Relaxed surfaces of WFe6Ta6 (R-3m)

Miller indices refer to the conventional cell with roughly a = 4.9 Å, c = 27.4 Å. A slab's termination, or an adsorbate's site, needn't be the most stable one. Unless it was free, the lattice is the bulk crystal's, which may come from another functional.

A (0001) slab (12 Fe, 12 Ta and 2 W atoms, net moment 0.9 μB), relaxed in r2SCAN with the first 12 atoms held:
26
Lattice="4.9089 0 0 -2.4545 4.2513 0 0 0 31.4941" pbc="T T F"
Ta 2.454 1.417 12.422
Ta 0 0 12.45
Ta 0 2.834 13.746
Fe 1.241 0.717 14.898
Fe 3.668 0.717 14.898
Fe 2.454 2.818 14.898
Ta 0 2.834 16.596
W 0 0 17.009
Ta 2.454 1.417 17.422
Fe 0 1.433 19.12
Fe -1.213 3.535 19.12
Fe 1.213 3.535 19.12
Ta 0 0 7.626
W 2.454 1.417 7.791
Ta 0 2.834 8.373
Fe 1.223 0.706 9.969
Fe 3.686 0.706 9.969
Fe 2.454 2.839 9.969
Ta 0 2.834 11.141
Ta 2.454 1.417 20.264
Ta 0 0 21.543
Ta 0 2.834 21.559
Ta 2.454 1.417 22.946
Fe 0 1.417 23.913
Fe -1.228 3.543 23.913
Fe 1.228 3.543 23.913

A (10-11) slab (18 Fe, 18 Ta and 3 W atoms, net moment 0.7 μB), relaxed in r2SCAN with the first 13 atoms held:
39
Lattice="4.9089 0 0 -2.4545 9.2553 0 0 0 26.7378" pbc="T T F"
Ta 0 9.064 11.651
Fe 2.454 7.388 11.927
Ta 0 6.248 12.087
Ta 0 3.658 12.489
Fe 2.454 2.518 12.649
Ta 0 0.842 12.925
Ta 2.454 5.156 13.691
Fe -1.241 7.71 14.004
Fe 1.241 7.71 14.004
W 2.454 0.651 14.389
Fe 1.213 2.847 14.774
Fe 3.696 2.847 14.774
Ta 0 5.401 15.087
Fe 0 6.958 7.725
Ta 2.454 8.383 7.689
Ta 2.454 5.661 8.002
Fe 0 1.849 8.377
Ta 2.454 3.049 8.397
Ta 2.454 0.214 8.793
Ta 0 4.511 9.353
Fe -1.211 7.062 9.822
Fe 1.211 7.062 9.822
W 0 0.024 10.224
Fe 1.244 2.226 10.563
Fe 3.665 2.226 10.563
Ta 2.454 4.756 10.867
Ta 0 0.491 15.888
Fe 0 8.056 16.121
Ta 2.454 6.903 16.257
Ta 2.454 4.301 16.647
Fe 0 3.154 16.865
Ta 2.454 1.475 17.242
Ta 0 5.845 17.823
Fe -1.238 8.346 18.204
Fe 1.238 8.346 18.204
W 0 1.301 18.554
Fe 1.249 3.588 18.938
Fe 3.66 3.588 18.938
Ta 2.454 6.027 19.052

A (01-12) slab (18 Fe, 18 Ta and 3 W atoms), relaxed in r2SCAN:
39
Lattice="4.9089 0 0 0 9.5752 0 0 0 25.7204" pbc="T T F"
Fe 1.256 5.255 7.5
Fe 3.653 5.255 7.5
Ta 0 2.789 7.656
Ta 2.454 7.854 7.694
Fe 0 9.565 7.95
Ta 2.454 0.982 8.48
W 0 7.104 8.734
Ta 2.454 3.473 9.222
Fe 0 4.642 9.565
Ta 2.454 6.255 10.017
Ta 0 1.823 10.143
Fe 1.234 8.862 10.101
Fe 3.675 8.862 10.101
Ta 2.454 1.438 11.521
Fe 1.215 3.995 11.565
Fe 3.694 3.995 11.565
Ta 0 6.608 11.618
Fe 2.454 8.236 12.107
Ta 0 9.328 12.47
W 2.454 5.8 12.86
Ta 0 2.273 13.251
Fe 2.454 3.364 13.613
Ta 0 4.992 14.103
Ta 2.454 0.587 14.199
Fe 1.215 7.605 14.155
Fe 3.694 7.605 14.155
Ta 0 0.202 15.577
Fe 1.234 2.738 15.62
Fe 3.675 2.738 15.62
Ta 2.454 5.345 15.703
Fe 0 6.958 16.155
Ta 2.454 8.128 16.498
W 0 4.497 16.987
Ta 2.454 1.043 17.24
Fe 0 2.035 17.771
Ta 2.454 3.746 18.027
Ta 0 8.811 18.065
Fe 1.256 6.346 18.221
Fe 3.653 6.346 18.221

A (10-14) slab (18 Fe, 18 Ta and 3 W atoms), relaxed in r2SCAN:
39
Lattice="4.9089 0 0 0 10.7602 0 0 0 24.9712" pbc="T T F"
Fe 0 5.085 7.588
Ta 0 8.003 7.724
Ta 0 2.325 7.897
Ta 2.454 4.358 8.269
Fe 1.207 10.65 8.351
Fe 3.702 10.65 8.351
W 2.454 8.515 8.819
Fe 1.213 6.331 9.384
Fe 3.696 6.331 9.384
Ta 2.454 2.059 9.57
Ta 0 3.863 10.085
Fe 0 1.011 10.157
Ta 0 8.896 10.305
Ta 2.454 10.358 11.063
Fe 2.454 7.486 11.2
Ta 2.454 4.639 11.28
Ta 0 6.498 11.805
Fe 1.244 2.166 11.986
Fe 3.665 2.166 11.986
W 0 0.001 12.486
Fe 1.244 8.596 12.985
Fe 3.665 8.596 12.985
Ta 0 4.263 13.166
Ta 2.454 6.123 13.691
Fe 2.454 3.276 13.771
Ta 2.454 0.403 13.908
Ta 0 1.865 14.666
Fe 0 9.751 14.814
Ta 0 6.898 14.886
Ta 2.454 8.703 15.402
Fe 1.213 4.43 15.587
Fe 3.696 4.43 15.587
W 2.454 2.247 16.152
Fe 1.207 0.112 16.62
Fe 3.702 0.112 16.62
Ta 2.454 6.404 16.702
Ta 0 8.436 17.074
Ta 0 2.759 17.247
Fe 0 5.677 17.383

A (1 0 -1 10) slab (30 Fe, 30 Ta and 5 W atoms, net moment 0.5 μB), relaxed in r2SCAN with the first 21 atoms held:
65
Lattice="4.9089 0 0 0 16.8661 0 0 0 26.1813" pbc="T T F"
Ta 2.454 6.177 10.945
Fe 1.213 1.825 11.141
Fe 3.696 1.825 11.141
Ta 0 14.394 11.28
Fe 2.454 10.656 11.815
W 0 7.144 12.061
Fe 2.454 3.631 12.306
Ta 0 16.76 12.841
Fe 1.213 12.463 12.981
Fe 3.696 12.463 12.981
Ta 2.454 8.11 13.176
Ta 2.454 14.866 13.162
Ta 0 2.993 13.265
Ta 0 9.749 13.251
Fe 1.241 5.397 13.446
Fe 3.668 5.397 13.446
Ta 2.454 1.1 13.586
Fe 0 14.228 14.121
W 2.454 10.716 14.366
Fe 0 7.203 14.612
Ta 2.454 3.466 15.146
W 0 0.208 7.616
Fe 2.454 13.166 7.783
Fe 1.219 5.348 8.427
Fe 3.69 5.348 8.427
Ta 0 9.628 8.408
Ta 2.454 0.852 8.623
Ta 2.454 7.874 8.554
Ta 0 12.71 8.606
Ta 0 2.6 8.724
Fe 1.236 15.101 8.832
Fe 3.673 15.101 8.832
Ta 2.454 10.799 9.065
Fe 0 7.143 9.469
W 2.454 3.538 9.666
Fe 0 0.05 9.99
Ta 2.454 13.171 10.532
Fe 1.245 8.884 10.703
Fe 3.664 8.884 10.703
Ta 0 4.515 10.876
Ta 0 11.326 10.86
Ta 2.454 16.295 10.978
Fe 1.242 16.041 15.281
Fe 3.667 16.041 15.281
Ta 0 1.572 15.439
Ta 0 11.671 15.507
Ta 2.454 6.538 15.563
Ta 2.454 13.342 15.553
Fe 1.211 8.976 15.727
Fe 3.698 8.976 15.727
Ta 0 4.695 15.884
Fe 2.454 0.906 16.543
W 0 14.325 16.753
Fe 2.454 10.711 16.966
Ta 0 7.066 17.36
Fe 1.191 2.757 17.565
Fe 3.717 2.757 17.565
Ta 0 0.131 17.658
Ta 2.454 15.282 17.664
Ta 2.454 5.147 17.803
Ta 0 9.983 17.886
Ta 2.454 8.212 18.026
Fe 1.237 12.511 17.993
Fe 3.672 12.511 17.993
Fe 0 4.678 18.656

A (11-20) slab (30 Fe, 30 Ta and 5 W atoms, net moment 1.3 μB), relaxed in r2SCAN:
65
Lattice="8.5025 0 0 2.8342 9.1462 0 0 0 27.2001" pbc="T T F"
Fe 7.854 6.938 7.539
Fe 7.922 1.893 7.591
W 4.211 0.03 8.711
Fe 5.706 2.139 8.705
Fe 5.648 6.989 8.659
Ta 1.362 0.373 8.817
Ta 1.418 3.257 8.836
Ta 7.104 4.549 8.768
Ta 4.28 4.557 8.789
Ta 9.962 5.905 8.822
Ta 9.82 8.761 8.772
Fe 3.544 2.125 9.825
Fe 3.548 7.044 9.785
Fe 7.788 2.134 9.941
Fe 7.788 7.057 9.946
Ta 5.637 0.431 11.147
Ta 2.867 4.593 11.146
Ta 5.651 5.903 11.143
Ta 5.672 8.752 11.132
W 8.484 0.008 11.162
Fe 1.443 2.124 11.164
Ta 5.654 3.28 11.16
Ta 8.486 4.59 11.164
Fe 9.905 7.043 11.158
Fe 3.536 2.122 12.349
Fe 7.778 2.13 12.395
Fe 3.551 7.053 12.382
Fe 7.792 7.053 12.365
W 4.24 0.016 13.6
Ta 1.424 0.415 13.6
Fe 5.672 2.123 13.6
Ta 1.419 3.269 13.6
Ta 4.249 4.575 13.6
Ta 7.07 4.61 13.6
Ta 9.92 5.903 13.6
Fe 5.64 7.05 13.6
Ta 9.913 8.76 13.6
Fe 7.778 2.13 14.805
Fe 3.551 7.053 14.818
Fe 7.792 7.053 14.835
Fe 3.536 2.122 14.851
W 8.484 0.008 16.038
Fe 1.443 2.124 16.036
Ta 5.654 3.28 16.04
Ta 8.486 4.59 16.036
Fe 9.905 7.043 16.042
Ta 5.637 0.431 16.053
Ta 2.867 4.593 16.054
Ta 5.651 5.903 16.057
Ta 5.672 8.752 16.068
Fe 7.788 2.134 17.259
Fe 7.788 7.057 17.254
Fe 3.544 2.125 17.375
Fe 3.548 7.044 17.415
Ta 1.362 0.373 18.383
Ta 1.418 3.257 18.364
Ta 7.104 4.549 18.432
Ta 4.28 4.557 18.411
Ta 9.962 5.905 18.378
Ta 9.82 8.761 18.428
W 4.211 0.03 18.489
Fe 5.706 2.139 18.495
Fe 5.648 6.989 18.541
Fe 7.922 1.893 19.609
Fe 7.854 6.938 19.661

A (10-17) slab (24 Fe, 24 Ta and 4 W atoms), relaxed in r2SCAN:
52
Lattice="4.9089 0 0 -2.4545 13.4926 0 0 0 26.0736" pbc="T T F"
Fe -1.221 9.198 7.711
Fe 1.221 9.198 7.711
Ta 0 6.406 7.761
Ta 2.454 11.687 8.251
Fe 0 3.603 8.392
Ta 0 13.448 8.428
W 2.454 7.207 8.681
Fe 0 10.798 9.036
Ta 2.454 2.984 9.126
Ta 0 0.988 9.268
Fe 1.223 5.237 9.791
Fe 3.686 5.237 9.791
Ta 0 7.988 9.978
Ta 2.454 9.633 10.307
Fe -1.245 12.323 10.557
Fe 1.245 12.323 10.557
Ta 2.454 1.214 11.125
Ta 0 3.059 11.138
Fe 2.454 6.857 11.221
W 0 10.363 11.579
Fe 0 0.377 11.986
Ta 2.454 4.145 12.055
Ta 0 6.077 12.077
Fe -1.243 8.408 12.646
Fe 1.243 8.408 12.646
Ta 2.454 11.124 12.859
Ta 0 12.736 13.214
Fe 1.243 1.96 13.428
Fe 3.666 1.96 13.428
Ta 0 4.291 13.997
Ta 2.454 6.222 14.018
Fe 0 9.99 14.088
W 0 0.004 14.494
Fe 2.454 3.51 14.853
Ta 0 7.307 14.936
Ta 2.454 9.153 14.949
Fe -1.209 11.537 15.517
Fe 1.209 11.537 15.517
Ta 2.454 0.734 15.767
Ta 0 2.378 16.096
Fe 1.222 5.131 16.283
Fe 3.687 5.131 16.283
Ta 0 9.38 16.805
Ta 2.454 7.383 16.947
Fe 2.454 13.062 17.037
W 2.454 3.162 17.393
Ta 2.454 10.411 17.646
Fe 0 6.764 17.682
Ta 0 12.174 17.823
Ta 0 3.959 18.315
Fe 1.221 1.17 18.362
Fe 3.688 1.17 18.362

A (0 1 -1 11) slab (30 Fe, 30 Ta and 5 W atoms), relaxed in r2SCAN:
65
Lattice="4.9089 0 0 2.4545 18.0731 0 0 0 25.6968" pbc="T T F"
Fe 4.909 4.836 7.533
Ta 2.454 8.519 8.385
Ta 4.909 16.741 8.396
Fe 1.192 2.965 8.529
Fe 3.717 2.965 8.529
W 4.909 7.032 8.497
Ta 4.909 0.405 8.577
Fe 3.678 11.185 8.629
Fe 6.14 11.185 8.629
Ta 4.909 13.626 8.559
Ta 2.454 5.647 8.884
Ta 2.454 15.584 9.044
Fe 2.454 1.095 9.523
Fe 4.909 9.343 9.605
Ta 2.454 13.104 10.283
Ta 4.909 4.883 10.374
W 2.454 3.411 10.66
Fe 1.229 7.507 10.717
Fe 3.68 7.507 10.717
Ta 2.454 9.942 10.656
Fe 3.7 17.392 10.697
Fe 6.118 17.392 10.697
Ta 4.909 14.927 10.771
Ta 4.909 1.963 11.032
Ta 4.909 11.855 11.075
Fe 2.454 5.71 11.795
Fe 2.454 15.512 11.788
Ta 2.454 1.178 12.484
Ta 4.909 9.377 12.479
Ta 4.909 6.283 12.82
Fe 3.666 13.697 12.838
Fe 6.152 13.697 12.838
W 2.454 17.813 12.848
Fe 1.211 3.856 12.858
Fe 3.698 3.856 12.858
Ta 2.454 11.269 12.876
Ta 2.454 8.175 13.218
Ta 4.909 16.374 13.212
Fe 4.909 2.04 13.909
Fe 4.909 11.842 13.901
Ta 2.454 5.697 14.621
Ta 2.454 15.589 14.664
Ta 2.454 2.625 14.925
Fe 1.245 0.16 14.999
Fe 3.664 0.16 14.999
Ta 4.909 7.61 15.04
Fe 3.683 10.045 14.979
Fe 6.135 10.045 14.979
W 4.909 14.141 15.036
Ta 2.454 12.669 15.322
Ta 4.909 4.448 15.413
Fe 2.454 8.209 16.091
Fe 4.909 16.458 16.173
Ta 4.909 1.969 16.653
Ta 4.909 11.905 16.812
Ta 2.454 3.926 17.137
Fe 1.223 6.367 17.067
Fe 3.686 6.367 17.067
Ta 2.454 17.147 17.119
W 2.454 10.52 17.199
Fe 3.647 14.587 17.167
Fe 6.171 14.587 17.167
Ta 2.454 0.811 17.301
Ta 4.909 9.033 17.311
Fe 2.454 12.717 18.164

A (11-26) slab (30 Fe, 30 Ta and 5 W atoms, net moment 0.2 μB), relaxed in r2SCAN with the first 25 atoms held:
65
Lattice="8.5025 0 0 2.8342 10.3803 0 0 0 25.3345" pbc="T T F"
Fe 6.369 5.85 10.706
Fe 2.118 5.863 10.682
Fe 7.802 0.982 10.848
W 2.834 3.416 10.777
Ta 7.085 8.594 10.77
Ta 9.92 8.618 10.784
Fe 3.551 0.969 10.872
Ta 8.503 3.78 10.972
Ta 4.251 9.76 11.397
Fe 4.267 5.276 11.775
Fe 5.652 0.395 11.941
Ta 8.503 6.291 12.32
Ta 1.417 1.891 12.744
Fe 6.369 4.702 12.844
W 7.085 2.255 12.94
Fe 2.118 4.689 12.869
Ta 2.834 7.433 12.933
Ta 5.668 7.458 12.946
Fe 6.385 10.201 13.01
Fe 10.636 10.188 13.035
Ta 4.251 2.619 13.135
Ta 8.503 8.6 13.559
Fe 8.519 4.115 13.938
Fe 4.235 9.615 14.104
Ta 4.251 5.13 14.483
Fe 4.267 7.689 7.544
Fe 5.646 2.735 7.69
Ta 8.506 8.451 8.197
Fe 2.178 6.96 8.542
Ta 1.394 4.211 8.571
W 7.056 4.586 8.614
Fe 6.323 7.07 8.559
Fe 7.805 2.141 8.682
Fe 3.526 2.178 8.65
Ta 2.822 9.763 8.715
Ta 5.674 9.758 8.701
Ta 4.258 4.969 8.83
Ta 5.651 0.511 9.258
Fe 8.53 6.405 9.569
Fe 1.405 1.534 9.689
Ta 4.243 7.447 10.183
Ta 5.673 3.067 10.581
Ta 5.691 0.714 14.887
Fe 2.118 3.529 15.009
W 2.836 1.101 15.094
Fe 6.355 3.504 15.052
Ta 7.07 6.266 15.096
Ta 9.931 6.278 15.095
Fe 6.386 9.014 15.182
Fe 10.632 9.029 15.195
Ta 8.502 1.456 15.3
Ta 4.266 7.415 15.763
Fe 4.248 2.952 16.197
Fe 8.485 8.496 16.292
Ta 8.516 4.031 16.58
Ta 4.292 9.924 16.945
Ta 2.785 5.057 17.137
Ta 5.704 5.065 17.121
Fe 6.389 2.333 17.186
W 9.977 10.37 17.2
Ta 4.286 0.314 17.279
Fe 2.072 2.251 17.257
Fe 6.3 7.952 17.336
Fe 2.22 7.791 17.356
Ta 8.488 6.436 17.638

A (20-25) slab (36 Fe, 36 Ta and 6 W atoms), relaxed in r2SCAN:
78
Lattice="4.9089 0 0 -2.4545 19.6167 0 0 0 25.8463" pbc="T T F"
Ta 0 1.196 7.683
Ta 0 16.703 7.69
Ta 2.454 12.181 7.839
Fe 0 19.516 7.846
Fe 1.237 9.724 7.861
Fe 3.672 9.724 7.861
W 0 7.49 7.985
Fe 2.454 15.239 7.994
Fe 1.256 5.14 8.1
Fe 3.653 5.14 8.1
Ta 2.454 2.666 8.428
Ta 0 14.1 8.531
Ta 2.454 17.986 8.572
Ta 2.454 7.599 9.285
Ta 0 11.651 9.439
Ta 0 3.214 9.696
Fe 2.454 10.5 9.798
Fe 1.207 0.686 9.912
Fe 3.702 0.686 9.912
Fe 0 6.053 10.016
W 0 18.1 10.012
Fe -1.247 15.868 10.062
Fe 1.247 15.868 10.062
Ta 2.454 13.328 10.252
Ta 0 8.896 10.373
Ta 2.454 4.985 10.487
Ta 2.454 2.529 11.453
Ta 2.454 18.223 11.482
Ta 0 13.846 11.59
W 2.454 9.03 11.844
Fe -1.213 11.271 11.81
Fe 1.213 11.271 11.81
Fe 0 1.44 11.878
Fe 1.212 6.816 11.982
Fe 3.697 6.816 11.982
Fe 0 16.626 12.077
Ta 0 4.255 12.27
Ta 2.454 15.557 12.466
Ta 0 19.492 12.517
Ta 0 9.165 13.33
Ta 2.454 13.1 13.381
Ta 2.454 4.785 13.577
Fe 0 12.032 13.769
Fe 1.242 2.225 13.864
Fe 3.667 2.225 13.864
W 0 0.01 14.003
Fe 2.454 7.601 13.969
Fe -1.213 17.386 14.037
Fe 1.213 17.386 14.037
Ta 0 14.811 14.256
Ta 0 6.512 14.394
Ta 2.454 10.435 14.364
Ta 0 4.056 15.36
Ta 2.454 0.145 15.473
Ta 2.454 15.33 15.594
Fe 2.454 2.988 15.83
W 0 10.557 15.835
Fe -1.247 12.79 15.784
Fe 1.247 12.79 15.784
Fe 1.247 8.354 15.934
Fe 3.662 8.354 15.934
Fe 2.454 18.158 16.049
Ta 2.454 5.826 16.15
Ta 0 17.007 16.407
Ta 0 1.442 16.562
Ta 2.454 10.672 17.275
Ta 0 14.557 17.316
Ta 0 6.375 17.418
Fe 1.199 3.9 17.747
Fe 3.71 3.9 17.747
W 2.454 1.551 17.861
Fe 2.454 13.418 17.853
Fe 0 9.141 18
Ta 2.454 16.477 18.008
Fe -1.237 18.934 17.986
Fe 1.237 18.934 17.986
Ta 2.454 7.844 18.164
Ta 0 11.954 18.157
